Relaxed structures from a DFT study of Si on In's site in In2O3 (Ia-3)

They can include metastable forms and reference structures, such as a clean host or a free molecule. Learned potentials proposed many of the starting structures, and made any amorphous part.

A periodic cell (In63O96Si, charge +1), relaxed in HSE06:
160
Lattice="-10.1395 0 10.1395 -10.1395 0 -10.1395 0 -10.1395 -10.1395" pbc="T T T"
In -10.475 -10.132 -17.722
O -8.943 -9.01 -16.696
O -11.685 -8.932 -16.302
In -10.105 -7.569 -15.527
In -7.57 -9.731 -15.156
O -13.643 -8.952 -14.084
O -11.267 -6.654 -14.028
O -8.816 -8.332 -13.886
O -6.393 -8.815 -13.4
In -9.732 -10.086 -12.71
In -12.667 -7.607 -12.678
Si -7.605 -7.605 -12.674
In -10.459 -5.105 -12.709
In -4.751 -10.104 -12.639
O -8.817 -6.394 -11.947
O -11.26 -9.026 -11.719
O -8.331 -8.816 -11.463
O -6.394 -6.878 -11.462
O -14.057 -8.574 -11.326
O -3.944 -8.555 -11.32
O -11.627 -6.267 -11.268
O -11.233 -3.524 -11.347
In -10.087 -7.64 -10.547
In -7.641 -5.478 -10.192
In -12.66 -9.798 -10.134
In -2.526 -9.798 -10.126
In -12.653 -4.735 -10.147
In -15.201 -7.606 -9.792
In -5.106 -7.64 -9.82
In -10.139 -2.536 -9.796
O -16.776 -8.952 -8.986
O -6.655 -8.958 -9.013
O -11.234 -8.575 -8.969
O -9.027 -6.65 -9.019
O -13.629 -6.268 -9.03
O -3.525 -6.277 -9.046
O -8.576 -3.9 -9.046
O -11.696 -1.194 -9.018
O -1.107 -8.573 -8.935
O -14.088 -3.514 -8.945
O -6.267 -6.199 -8.652
O -14.017 -9.024 -8.566
O -3.885 -9.03 -8.573
O -16.398 -6.194 -8.572
O -11.335 -3.953 -8.576
O -8.942 -1.109 -8.558
In -17.742 -7.601 -7.596
In -12.675 -7.605 -7.604
In -7.608 -7.608 -7.612
In -2.535 -7.604 -7.604
In -14.867 -5.07 -7.603
In -9.798 -5.065 -7.62
In -4.735 -5.077 -7.626
In -12.677 -2.532 -7.607
In -7.605 -2.535 -7.604
O -6.268 -3.961 -6.651
O -8.952 -9.015 -6.636
O -11.333 -6.185 -6.642
O -1.186 -6.179 -6.635
O -16.417 -3.977 -6.615
O -14.016 -1.122 -6.625
O -6.191 -8.572 -6.265
O -3.964 -6.636 -6.274
O -9.024 -3.497 -6.263
O -11.257 -1.563 -6.264
O -11.721 -8.941 -6.178
O -16.323 -8.559 -6.189
O -14.116 -6.634 -6.239
O -18.695 -6.251 -6.196
O -8.574 -6.257 -6.222
O -13.646 -3.875 -6.186
O -3.515 -3.876 -6.191
O -6.634 -1.17 -6.163
In -10.149 -7.603 -5.417
In -15.217 -2.557 -5.404
In -5.071 -2.534 -5.412
In -7.608 -9.796 -5.068
In -12.69 -5.411 -5.074
In -2.545 -5.411 -5.082
In -7.607 -4.722 -5.078
In -12.674 -0.342 -5.069
In -17.78 -4.751 -5.034
In -15.263 -7.569 -4.661
In -5.071 -7.608 -4.725
In -10.145 -2.519 -4.728
O -6.644 -6.262 -3.96
O -11.713 -3.876 -3.954
O -1.567 -3.884 -3.96
O -8.56 -1.12 -3.956
O -13.723 -8.943 -3.94
O -9.03 -8.566 -3.877
O -11.293 -6.635 -3.882
O -16.339 -3.583 -3.872
O -6.195 -3.503 -3.882
O -14.101 -1.581 -3.871
O -3.978 -1.546 -3.861
O -17.018 -6.393 -3.745
O -6.263 -9.029 -3.496
O -14.09 -6.183 -3.489
O -3.875 -6.191 -3.502
O -19.099 -3.943 -3.485
O -8.953 -3.917 -3.504
O -11.31 -1.093 -3.505
In -12.683 -7.602 -2.531
In -7.605 -7.605 -2.535
In -15.618 -5.123 -2.499
In -10.487 -5.061 -2.536
In -5.414 -5.071 -2.538
In -17.749 -2.543 -2.532
In -12.675 -2.535 -2.535
In -7.601 -2.527 -2.537
In -2.535 -2.535 -2.534
In -14.863 -0.009 -2.533
O -11.336 -9.018 -1.567
O -8.948 -6.179 -1.573
O -14.04 -3.976 -1.564
O -3.866 -3.963 -1.566
O -16.397 -1.153 -1.565
O -6.251 -1.126 -1.584
O -6.18 -6.643 -1.192
O -11.249 -3.488 -1.198
O -19.155 -1.567 -1.187
O -9.011 -1.486 -1.196
O -8.566 -8.947 -1.109
O -11.707 -6.257 -1.124
O -16.79 -3.95 -1.113
O -6.637 -3.874 -1.121
O -13.637 -1.193 -1.115
O -3.504 -1.186 -1.109
In -10.139 -7.601 -0.344
In -15.205 -2.55 -0.341
In -5.058 -2.544 -0.34
In -7.602 -5.413 -0.001
In -12.676 -4.727 0
In -17.743 -0.347 0.009
In -7.57 -0.319 -0.035
In -10.132 -2.513 0.335
O -8.574 -3.865 1.107
O -11.704 -1.194 1.117
O -9.019 -6.637 1.196
O -14.093 -3.506 1.195
O -16.326 -1.573 1.194
O -6.18 -1.566 1.186
O -8.932 -1.093 1.546
O -11.334 -3.948 1.556
In -9.799 -5.057 2.526
In -12.673 -2.537 2.538
In -7.605 -2.535 2.535
In -10.483 0.001 2.534
In -5.411 -0.012 2.545
In -15.551 -0.005 2.551
O -14.015 -1.117 3.507
O -9.03 -3.504 3.884
O -11.262 -1.555 3.876
O -6.637 -1.204 3.964
In -12.697 -0.335 5.078
In -10.153 -2.526 5.411
O -8.573 -1.196 6.192
O -11.345 -1.106 6.636
In -9.796 0.001 7.608

A periodic cell (In63O96Si, charge +1), relaxed in DD-r2SCAN (23.2% exact exchange):
160
Lattice="-10.079 0 10.079 -10.079 0 -10.079 0 -10.079 -10.079" pbc="T T T"
In -10.411 -10.071 -17.616
O -8.887 -8.963 -16.596
O -11.616 -8.876 -16.201
In -10.044 -7.527 -15.433
In -7.522 -9.677 -15.065
O -13.561 -8.896 -14.002
O -11.196 -6.615 -13.94
O -8.766 -8.283 -13.802
O -6.356 -8.765 -13.321
In -9.677 -10.026 -12.636
In -4.725 -10.044 -12.566
In -12.592 -7.561 -12.6
Si -7.559 -7.56 -12.598
In -10.394 -5.075 -12.63
O -8.763 -6.354 -11.875
O -11.196 -8.975 -11.648
O -8.282 -8.763 -11.392
O -6.353 -6.836 -11.394
O -13.977 -8.523 -11.26
O -3.923 -8.504 -11.256
O -11.162 -3.503 -11.282
O -11.557 -6.232 -11.195
In -10.026 -7.597 -10.481
In -12.583 -9.741 -10.074
In -2.512 -9.74 -10.067
In -7.597 -5.442 -10.132
In -12.578 -4.708 -10.086
In -5.075 -7.592 -9.764
In -15.111 -7.562 -9.734
In -10.079 -2.519 -9.739
O -6.616 -8.901 -8.962
O -8.975 -6.609 -8.961
O -13.548 -6.233 -8.979
O -3.503 -6.243 -8.996
O -8.524 -3.874 -8.995
O -11.626 -1.188 -8.967
O -16.675 -8.898 -8.936
O -11.163 -8.524 -8.912
O -1.098 -8.522 -8.879
O -14.007 -3.492 -8.89
O -6.232 -6.156 -8.601
O -13.929 -8.974 -8.514
O -3.86 -8.978 -8.522
O -16.302 -6.156 -8.52
O -11.269 -3.931 -8.525
O -8.886 -1.1 -8.507
In -17.637 -7.558 -7.551
In -12.599 -7.559 -7.559
In -7.561 -7.561 -7.566
In -2.52 -7.559 -7.559
In -14.779 -5.04 -7.559
In -9.741 -5.035 -7.574
In -4.708 -5.047 -7.58
In -12.602 -2.517 -7.562
In -7.559 -2.52 -7.559
O -8.896 -8.963 -6.597
O -11.269 -6.145 -6.603
O -1.18 -6.141 -6.595
O -16.322 -3.957 -6.576
O -6.233 -3.94 -6.61
O -13.931 -1.112 -6.586
O -16.223 -8.51 -6.156
O -6.151 -8.521 -6.23
O -14.035 -6.595 -6.205
O -3.942 -6.597 -6.238
O -18.582 -6.218 -6.155
O -8.523 -6.221 -6.181
O -3.492 -3.852 -6.15
O -8.974 -3.476 -6.228
O -11.187 -1.554 -6.229
O -11.65 -8.886 -6.138
O -13.565 -3.85 -6.147
O -6.595 -1.166 -6.122
In -10.087 -7.557 -5.383
In -15.127 -2.541 -5.371
In -5.04 -2.52 -5.379
In -2.528 -5.379 -5.05
In -7.563 -9.738 -5.038
In -12.614 -5.378 -5.044
In -17.671 -4.725 -5.004
In -7.562 -4.695 -5.047
In -12.599 -0.34 -5.039
In -5.04 -7.563 -4.697
In -10.084 -2.504 -4.701
In -15.172 -7.522 -4.637
O -13.641 -8.887 -3.922
O -8.979 -8.515 -3.851
O -11.221 -6.595 -3.857
O -6.604 -6.227 -3.939
O -11.643 -3.85 -3.933
O -1.556 -3.859 -3.937
O -6.156 -3.482 -3.856
O -8.51 -1.117 -3.935
O -16.235 -3.562 -3.847
O -14.019 -1.572 -3.845
O -3.957 -1.537 -3.836
O -16.916 -6.356 -3.725
O -6.227 -8.979 -3.475
O -3.849 -6.151 -3.48
O -14.002 -6.144 -3.47
O -18.98 -3.923 -3.463
O -8.898 -3.898 -3.483
O -11.245 -1.083 -3.483
In -12.606 -7.558 -2.518
In -7.559 -7.559 -2.519
In -15.521 -5.093 -2.481
In -10.424 -5.032 -2.522
In -5.381 -5.04 -2.522
In -17.64 -2.527 -2.517
In -12.599 -2.52 -2.519
In -7.558 -2.512 -2.521
In -2.52 -2.52 -2.519
In -14.774 -0.008 -2.517
O -11.27 -8.967 -1.558
O -8.891 -6.14 -1.563
O -13.953 -3.956 -1.555
O -3.84 -3.942 -1.557
O -16.3 -1.142 -1.555
O -6.218 -1.117 -1.575
O -6.14 -6.604 -1.187
O -11.178 -3.468 -1.193
O -19.042 -1.558 -1.183
O -8.963 -1.478 -1.192
O -8.515 -8.891 -1.1
O -11.637 -6.223 -1.115
O -16.688 -3.922 -1.104
O -6.598 -3.849 -1.111
O -13.555 -1.19 -1.105
O -3.484 -1.18 -1.101
In -10.079 -7.556 -0.341
In -15.114 -2.535 -0.337
In -5.028 -2.528 -0.339
In -7.556 -5.381 0
In -12.598 -4.7 0
In -17.636 -0.345 0.008
In -7.527 -0.315 -0.035
In -10.071 -2.498 0.333
O -8.522 -3.84 1.098
O -11.633 -1.19 1.109
O -8.968 -6.598 1.192
O -14.011 -3.486 1.19
O -16.224 -1.564 1.19
O -6.141 -1.556 1.181
O -11.267 -3.928 1.547
O -8.876 -1.083 1.537
In -9.74 -5.028 2.512
In -12.596 -2.523 2.523
In -7.559 -2.52 2.52
In -15.457 -0.005 2.536
In -10.419 0 2.521
In -5.379 -0.011 2.529
O -13.929 -1.108 3.487
O -8.978 -3.484 3.86
O -11.191 -1.547 3.852
O -6.597 -1.2 3.943
In -12.62 -0.332 5.048
In -10.091 -2.512 5.38
O -8.521 -1.191 6.152
O -11.279 -1.098 6.598
In -9.738 0 7.563

A periodic cell (In63O96Si, charge +1), relaxed in r2SCAN:
160
Lattice="-10.1569 0 10.1569 -10.1569 0 -10.1569 0 -10.1569 -10.1569" pbc="T T T"
In -10.492 -10.149 -17.752
O -8.956 -9.031 -16.724
O -11.707 -8.946 -16.328
In -10.121 -7.586 -15.552
In -7.578 -9.752 -15.18
O -13.664 -8.966 -14.108
O -11.284 -6.667 -14.049
O -8.83 -8.344 -13.91
O -6.404 -8.829 -13.421
In -9.751 -10.102 -12.736
In -4.761 -10.121 -12.663
In -12.688 -7.619 -12.696
Si -7.618 -7.618 -12.696
In -10.474 -5.115 -12.728
O -8.832 -6.406 -11.97
O -11.283 -9.045 -11.739
O -8.343 -8.832 -11.484
O -6.406 -6.892 -11.481
O -11.25 -3.529 -11.368
O -14.083 -8.588 -11.346
O -3.952 -8.569 -11.342
O -11.646 -6.28 -11.282
In -10.102 -7.658 -10.562
In -12.681 -9.816 -10.151
In -7.658 -5.484 -10.211
In -12.675 -4.744 -10.164
In -2.531 -9.814 -10.145
In -15.228 -7.62 -9.808
In -5.115 -7.65 -9.839
In -10.157 -2.539 -9.813
O -3.529 -6.29 -9.063
O -8.588 -3.904 -9.062
O -16.805 -8.968 -9.004
O -6.667 -8.971 -9.029
O -11.251 -8.588 -8.982
O -9.045 -6.661 -9.031
O -13.652 -6.28 -9.047
O -14.114 -3.519 -8.961
O -11.717 -1.196 -9.035
O -1.108 -8.586 -8.949
O -6.28 -6.204 -8.667
O -14.038 -9.042 -8.579
O -3.891 -9.045 -8.587
O -16.427 -6.205 -8.585
O -11.355 -3.96 -8.589
O -8.956 -1.11 -8.572
In -17.773 -7.617 -7.609
In -12.696 -7.618 -7.617
In -7.619 -7.619 -7.625
In -2.539 -7.618 -7.617
In -14.893 -5.079 -7.617
In -9.816 -5.074 -7.633
In -4.744 -5.087 -7.639
In -12.7 -2.536 -7.62
In -7.618 -2.539 -7.617
O -11.354 -6.194 -6.655
O -6.28 -3.969 -6.662
O -8.966 -9.031 -6.65
O -1.188 -6.19 -6.647
O -16.447 -3.986 -6.627
O -14.04 -1.122 -6.638
O -6.2 -8.585 -6.277
O -14.142 -6.648 -6.252
O -3.971 -6.649 -6.285
O -9.042 -3.502 -6.275
O -11.276 -1.567 -6.276
O -11.741 -8.956 -6.188
O -16.348 -8.574 -6.204
O -18.726 -6.264 -6.205
O -8.588 -6.268 -6.23
O -13.668 -3.881 -6.196
O -3.519 -3.883 -6.2
O -6.647 -1.174 -6.172
In -10.165 -7.615 -5.426
In -15.244 -2.561 -5.413
In -5.079 -2.54 -5.421
In -7.621 -9.812 -5.078
In -12.712 -5.42 -5.083
In -2.548 -5.421 -5.089
In -7.621 -4.731 -5.086
In -12.697 -0.343 -5.077
In -17.807 -4.761 -5.042
In -15.29 -7.578 -4.672
In -5.079 -7.621 -4.733
In -10.162 -2.524 -4.737
O -13.746 -8.956 -3.952
O -6.656 -6.274 -3.968
O -11.734 -3.881 -3.963
O -1.569 -3.891 -3.966
O -8.575 -1.126 -3.965
O -9.047 -8.58 -3.882
O -11.309 -6.648 -3.889
O -16.361 -3.589 -3.877
O -6.205 -3.507 -3.887
O -14.126 -1.585 -3.876
O -3.986 -1.55 -3.866
O -17.049 -6.404 -3.75
O -6.274 -9.047 -3.501
O -14.11 -6.191 -3.495
O -3.88 -6.2 -3.506
O -19.128 -3.952 -3.489
O -8.968 -3.927 -3.509
O -11.331 -1.094 -3.509
In -12.704 -7.616 -2.538
In -7.618 -7.618 -2.539
In -15.641 -5.133 -2.498
In -10.505 -5.071 -2.541
In -5.424 -5.079 -2.542
In -17.776 -2.547 -2.537
In -12.696 -2.539 -2.539
In -7.617 -2.531 -2.54
In -2.539 -2.539 -2.539
In -14.888 -0.008 -2.536
O -11.356 -9.035 -1.572
O -8.962 -6.189 -1.577
O -14.061 -3.985 -1.568
O -3.871 -3.971 -1.57
O -16.425 -1.152 -1.569
O -6.264 -1.127 -1.588
O -6.189 -6.656 -1.195
O -11.267 -3.494 -1.201
O -19.188 -1.572 -1.191
O -9.032 -1.489 -1.201
O -8.579 -8.962 -1.11
O -11.729 -6.27 -1.126
O -16.818 -3.953 -1.112
O -6.651 -3.88 -1.121
O -13.658 -1.198 -1.115
O -3.51 -1.188 -1.111
In -10.157 -7.615 -0.344
In -15.231 -2.555 -0.34
In -5.067 -2.548 -0.342
In -7.615 -5.423 0
In -12.696 -4.736 0
In -17.772 -0.348 0.008
In -7.586 -0.317 -0.035
In -10.149 -2.518 0.336
O -8.587 -3.871 1.108
O -11.724 -1.198 1.119
O -9.036 -6.651 1.2
O -14.117 -3.512 1.199
O -16.351 -1.577 1.198
O -6.191 -1.569 1.188
O -11.353 -3.957 1.56
O -8.946 -1.093 1.55
In -9.815 -5.067 2.532
In -12.693 -2.543 2.543
In -7.618 -2.539 2.54
In -10.5 0 2.54
In -5.421 -0.012 2.548
In -15.576 -0.005 2.555
O -14.038 -1.119 3.512
O -9.045 -3.51 3.891
O -11.279 -1.56 3.883
O -6.649 -1.207 3.972
In -12.718 -0.335 5.087
In -10.169 -2.531 5.422
O -8.585 -1.199 6.201
O -11.364 -1.108 6.65
In -9.812 0 7.622
